Relaxed point defects in Cd3TeS2 (Fdd2)

Each is one defect in a periodic cell, named by the atoms that it adds and removes. Nearby atoms may have rearranged, and its site needn't be the most stable one. Unless it was free, the lattice is the bulk crystal's, which may come from another functional.

One interstitial Br atom (BrCd36S24Te12, charge -1), loosely relaxed in r2SCAN+rVV10:
73
Lattice="0 0 12.1144 -12.8681 0 6.0572 0 -12.8701 6.0572" pbc="T T T"
Cd -1.931 -0.274 3.051
Cd -2.009 -4.302 3.229
S -2.154 -6.339 4.746
S -2.151 -2.211 4.681
Te -6.392 -2.016 4.675
Cd -4.346 -6.165 6.08
Cd -0.083 -10.738 6.211
Cd -8.739 -1.897 6.193
Cd -0.083 -1.921 6.185
Cd -4.111 -2.134 6.315
S -0.077 -8.597 7.616
Te -8.562 -4.285 7.639
Te -4.373 -8.456 7.691
Te -0.013 -4.306 7.681
S -4.317 -4.234 7.741
S -4.317 -0.075 7.808
Cd -10.963 -4.636 9.017
Cd -6.711 -8.762 9.226
Cd -10.561 -8.491 9.193
Cd -2.051 -8.528 9.205
Cd -6.481 -0.241 9.158
Cd -6.323 -4.354 9.326
Cd -2.299 -4.423 9.255
Cd -5.496 -12.426 9.798
Te -10.89 -2.276 10.408
S -6.496 -6.519 10.646
Te -2.142 -10.857 10.749
Te -10.624 -10.828 10.727
S -10.728 -6.475 10.725
S -2.222 -6.491 10.703
S -6.491 -2.22 10.763
Te -2.174 -2.085 10.782
S -6.067 -10.386 11.236
Cd -4.382 -6.704 12.061
Cd -12.85 -6.583 12.131
Cd -0.086 -6.28 12.061
Cd -8.576 -6.157 12.089
Cd -8.625 -2.116 12.165
Cd -8.298 -10.803 12.302
Cd -4.505 -2.006 12.324
Cd -4.118 -10.68 12.768
S -9.847 -0.078 12.837
S -0.119 -4.289 13.621
S -12.776 -12.846 13.693
Te -0.021 -8.528 13.726
Te -8.597 -8.406 13.749
Te -4.285 -4.414 13.705
S -8.609 -4.169 13.701
S -8.578 -12.813 13.814
S -0.227 -12.845 13.836
S -4.064 -0.005 13.81
S -4.184 -8.453 13.921
Cd -10.803 -0.196 15.099
Cd -10.711 -12.642 15.22
Cd -10.955 -8.403 15.235
Cd -6.594 -4.349 15.219
Cd -2.236 -12.639 15.297
Cd -6.293 -8.42 15.314
Cd -10.584 -4.251 15.32
Cd -2.193 -8.458 15.481
S -10.832 -10.518 16.589
S -10.801 -6.35 16.734
Te -6.461 -10.796 16.768
S -2.154 -10.622 16.834
S -6.451 -6.346 16.768
S -10.717 -2.144 16.753
Cd -8.634 -6.505 18.081
Cd -12.637 -10.933 18.312
Cd -8.857 -10.671 18.269
Cd -4.179 -10.836 18.37
Cd -12.696 -2.11 18.363
S -8.676 -8.444 19.647
Br -7.517 -11.445 20.594

One interstitial Br atom (BrCd36S24Te12, charge +1), relaxed in r2SCAN+rVV10:
73
Lattice="0 0 12.1144 -12.8681 0 6.0572 0 -12.8701 6.0572" pbc="T T T"
S -0.024 -0.007 1.698
Cd -2.189 -0.284 3.042
Cd -2.087 -4.355 3.23
S -2.305 -6.465 4.639
Te -6.453 -2.161 4.65
S -2.19 -2.25 4.659
Cd -4.444 -6.251 6.026
Cd -0.269 -6.689 6.107
Cd -8.726 -2.12 6.25
Cd -0.185 -2.02 6.178
Cd -0.171 -10.831 6.29
Cd -4.171 -2.178 6.26
Te -4.235 -8.607 7.52
S -0.023 -8.674 7.662
Te -0.036 -4.389 7.665
S -4.374 -4.307 7.67
S -8.579 -0.08 7.731
S -4.306 -0.099 7.72
Te -8.623 -4.485 7.751
Cd -6.411 -12.78 9.068
Cd -6.47 -8.76 9.143
Cd -6.443 -0.273 9.121
Cd -2.048 -8.537 9.199
Cd -2.361 -4.462 9.191
Cd -11.008 -4.338 9.178
Cd -10.516 -8.433 9.295
Cd -6.331 -4.321 9.319
S -5.907 -6.587 10.491
Te -2.129 -10.875 10.706
S -6.348 -10.811 10.675
S -1.955 -6.483 10.657
S -11.074 -6.383 10.68
S -6.491 -2.236 10.748
Te -2.178 -2.121 10.697
Te -10.749 -2.014 10.689
Te -10.729 -10.783 10.767
Cd -8.362 -11.078 12.128
Te -7.399 -7.599 12.226
Cd -3.925 -6.799 12.17
Cd -4.393 -10.907 12.312
Cd -9.372 -5.693 12.305
Cd -4.46 -2.126 12.259
Cd -8.48 -1.961 12.305
S -4.135 -8.79 13.727
Te -4.351 -4.505 13.708
S -0.123 -4.205 13.716
S -4.294 -0.088 13.735
S -12.865 -0.066 13.822
S -8.772 -3.95 13.915
Br -8.939 -9.182 14.238
Cd -2.159 -12.716 15.145
Cd -10.719 -12.588 15.139
Cd -6.219 -8.433 15.093
Cd -6.673 -4.498 15.222
Cd -10.718 -0.199 15.191
Cd -2.227 -8.616 15.399
Cd -10.764 -4.227 15.504
Cd -11.235 -8.546 15.593
Te -6.455 -10.79 16.681
S -6.55 -6.533 16.702
S -2.099 -10.756 16.757
S -10.702 -6.423 16.798
S -10.789 -10.701 16.852
S -10.772 -2.123 16.873
Cd -4.151 -11.004 18.205
Cd -8.583 -6.734 18.204
Cd -12.813 -6.207 18.24
Cd -8.715 -10.742 18.34
Cd -12.758 -10.903 18.416
Cd -12.796 -2.06 18.399
S -8.592 -12.795 19.84
S -8.561 -8.671 19.835
Te -12.828 -8.496 19.835

One interstitial Br atom (BrCd36S24Te12, charge +3), relaxed in r2SCAN+rVV10:
73
Lattice="0 0 12.1144 -12.8681 0 6.0572 0 -12.8701 6.0572" pbc="T T T"
Cd -2.098 -0.15 2.954
Cd -1.651 -4.409 3.47
Te -6.082 -2.529 4.126
S -2.248 -6.521 4.607
S -2.033 -2.142 4.582
Cd -0.107 -6.741 6.022
Cd -4.353 -6.122 5.992
Cd -0.197 -10.78 6.223
Cd -4.01 -2.098 6.165
Cd -0.068 -2.012 6.197
Cd -9.116 -2.083 6.314
Te -8.549 -4.481 7.517
S -0.041 -8.671 7.645
Te -0.158 -4.43 7.59
S -4.36 -4.178 7.59
S -4.325 -0.077 7.611
S -12.846 -0.006 7.635
S -8.557 -0.046 7.575
Te -4.306 -8.337 7.678
S -0.025 -0.007 7.682
Cd -6.619 -8.943 9.032
Cd -6.459 -0.287 8.987
Cd -10.64 -8.548 9.146
Cd -10.878 -4.418 9.083
Cd -1.996 -8.458 9.224
Cd -2.423 -4.446 9.179
Cd -6.326 -4.167 9.15
Br -6.653 -6.576 10.558
S -10.938 -6.469 10.554
Te -10.722 -2.087 10.586
Te -10.794 -10.855 10.667
S -6.458 -10.836 10.677
Te -2.159 -10.812 10.674
S -2.18 -6.411 10.733
S -6.5 -2.197 10.683
Te -2.226 -2.102 10.665
Cd -4.526 -1.455 12.013
Cd -9.041 -6.236 12.125
Cd -0.003 -6.237 12.083
Cd -4.443 -10.861 12.228
Cd -8.495 -10.847 12.161
Cd -4.027 -6.85 12.305
Cd -8.498 -2.092 12.255
S -5.444 -4.858 12.97
Te -0.051 -8.522 13.641
S -8.93 -4.219 13.627
S -0.068 -4.228 13.648
Te -8.602 -8.497 13.67
S -4.302 -8.808 13.757
S -8.6 -0.071 13.761
Te -4.167 -3.363 14.332
Cd -7.107 -5.136 14.984
Cd -10.703 -12.653 15.069
Cd -2.178 -12.683 15.079
Cd -10.766 -0.236 15.104
Cd -6.318 -8.663 15.254
Cd -10.91 -8.604 15.272
Cd -2.26 -8.649 15.298
Cd -10.824 -4.404 15.335
S -10.729 -10.714 16.685
S -2.152 -10.733 16.712
S -10.77 -6.507 16.724
S -10.838 -2.244 16.68
Te -6.474 -10.964 16.757
S -6.465 -6.638 16.777
Cd -8.654 -6.838 18.087
Cd -12.706 -10.898 18.244
Cd -4.142 -10.606 18.229
Cd -8.792 -10.894 18.308
Cd -12.817 -2.071 18.316
S -8.658 -8.764 19.711
S -4.267 -12.576 19.817
Cd -6.434 -12.752 21.133

One interstitial Br atom (BrCd36S24Te12, atomic moments summing to 0.7 μB), loosely relaxed in r2SCAN+rVV10:
73
Lattice="0 0 12.1144 -12.8681 0 6.0572 0 -12.8701 6.0572" pbc="T T T"
Cd -1.954 -0.257 3.049
Cd -2.012 -4.319 3.233
S -2.153 -6.361 4.733
S -2.188 -2.208 4.653
Te -6.402 -2.032 4.667
Cd -4.332 -6.174 6.072
Cd -0.107 -10.727 6.22
Cd -0.199 -1.973 6.2
Cd -8.742 -1.895 6.175
Cd -4.134 -2.12 6.311
S -0.054 -8.603 7.642
Te -4.354 -8.454 7.695
Te 0 -4.332 7.677
Te -8.579 -4.248 7.682
S -4.289 -4.234 7.717
S -4.319 -0.038 7.771
Cd -6.472 -0.228 9.131
Cd -6.681 -8.641 9.24
Cd -10.569 -8.466 9.212
Cd -2.031 -8.474 9.216
Cd -10.926 -4.507 9.152
Cd -6.288 -4.366 9.285
Cd -2.29 -4.424 9.253
Cd -5.579 -12.474 9.667
Te -10.841 -2.102 10.574
Te -10.704 -10.845 10.689
Te -2.179 -10.829 10.709
S -6.473 -6.477 10.679
S -2.181 -6.459 10.737
S -10.728 -6.447 10.741
S -6.409 -2.228 10.709
Te -2.129 -2.064 10.743
S -6.154 -10.421 11.073
Cd -4.347 -6.694 12.074
Cd -12.86 -6.612 12.13
Cd -8.575 -6.234 12.106
Cd -0.053 -6.199 12.114
Cd -8.36 -10.82 12.234
Cd -8.446 -2.325 12.168
Cd -4.439 -2.025 12.297
Cd -4.207 -10.673 12.652
S -9.604 -0.233 12.897
S -12.783 -12.832 13.711
Te -0.027 -8.467 13.748
Te -4.274 -4.413 13.708
S -8.591 -4.272 13.747
S -0.059 -4.22 13.707
S -8.572 -12.805 13.791
S -0.218 -12.823 13.761
Te -8.608 -8.475 13.756
S -4.071 0 13.768
S -4.233 -8.49 13.885
Cd -10.91 -0.25 15.081
Cd -10.699 -12.571 15.168
Cd -2.232 -12.619 15.257
Cd -10.946 -8.403 15.277
Cd -6.31 -8.424 15.327
Cd -6.561 -4.387 15.253
Cd -10.59 -4.275 15.337
Cd -2.239 -8.462 15.444
S -10.834 -10.528 16.662
S -10.724 -2.159 16.749
Te -6.435 -10.811 16.786
S -2.145 -10.617 16.804
S -10.782 -6.357 16.774
S -6.461 -6.372 16.805
Cd -8.631 -6.489 18.148
Cd -8.822 -10.602 18.213
Cd -12.73 -10.83 18.311
Cd -4.136 -10.813 18.358
Cd -12.693 -2.088 18.375
S -8.64 -8.463 19.699
Br -7.806 -11.637 20.64

One interstitial Br atom (BrCd36S24Te12, charge +2, atomic moments summing to 0.6 μB), loosely relaxed in r2SCAN+rVV10:
73
Lattice="0 0 12.1144 -12.8681 0 6.0572 0 -12.8701 6.0572" pbc="T T T"
Cd -2.5 -0.234 3.112
Cd -2.072 -4.374 3.17
S -2.371 -2.26 4.587
Te -6.523 -2.012 4.596
S -2.178 -6.414 4.654
Cd -0.182 -10.397 5.991
Cd -0.031 -6.584 6.022
Cd -4.329 -6.172 6.023
Cd -0.433 -1.771 6.066
Cd -8.798 -1.998 6.18
Cd -4.294 -2.086 6.262
Br -0.246 -12.738 7.473
Te -4.328 -8.457 7.627
S -4.353 -4.212 7.637
S -0.008 -8.535 7.66
Te -8.617 -4.33 7.689
Cd -10.972 -4.934 8.999
Cd -6.34 -0.185 9.047
Cd -6.492 -12.573 9.086
Cd -2.319 -4.381 9.11
Cd -10.568 -8.653 9.172
Cd -2.039 -8.441 9.16
Cd -6.584 -8.506 9.262
Cd -6.296 -4.341 9.269
S -11.834 -1.441 9.876
S -2.15 -6.386 10.625
S -6.399 -2.173 10.628
Te -2.151 -2.014 10.588
Te -10.706 -10.949 10.712
Te -2.134 -10.801 10.654
S -6.431 -10.619 10.686
S -6.44 -6.417 10.689
S -10.723 -6.687 10.752
Te -10.484 -2.944 11.123
Cd -4.277 -6.631 12.031
Cd -0.049 -6.212 12.027
Cd -8.563 -6.222 12.071
Cd -4.409 -2.014 12.195
Cd -8.392 -10.81 12.256
Cd -4.429 -10.71 12.261
Cd -8.116 -1.973 12.438
Te -12.835 -4.207 13.581
S -4.254 -12.82 13.682
S -4.305 -8.583 13.654
Te -8.584 -8.46 13.717
Te -0.024 -8.43 13.717
Te -4.324 -4.369 13.666
S -0.074 -4.262 13.697
S -8.548 -4.217 13.666
S -8.527 -12.868 13.76
Cd -2.127 -12.568 15.079
Cd -10.741 -0.298 15.091
Cd -6.265 -8.393 15.238
Cd -10.546 -4.327 15.243
Cd -10.343 -12.379 15.343
Cd -2.352 -8.452 15.258
Cd -10.872 -8.418 15.279
Cd -6.588 -4.407 15.269
Te -6.444 -10.777 16.689
S -2.206 -10.587 16.654
S -10.745 -6.353 16.742
S -10.736 -2.238 16.708
S -10.683 -10.459 16.825
S -6.467 -6.406 16.778
Cd -8.606 -6.609 18.138
Cd -12.755 -2.292 18.197
Cd -12.721 -10.772 18.283
Cd -4.153 -10.795 18.256
Cd -8.645 -10.64 18.37
S -4.427 -12.836 19.721
S -12.843 -12.805 19.769
S -8.62 -12.775 19.775
S -8.563 -8.554 19.778
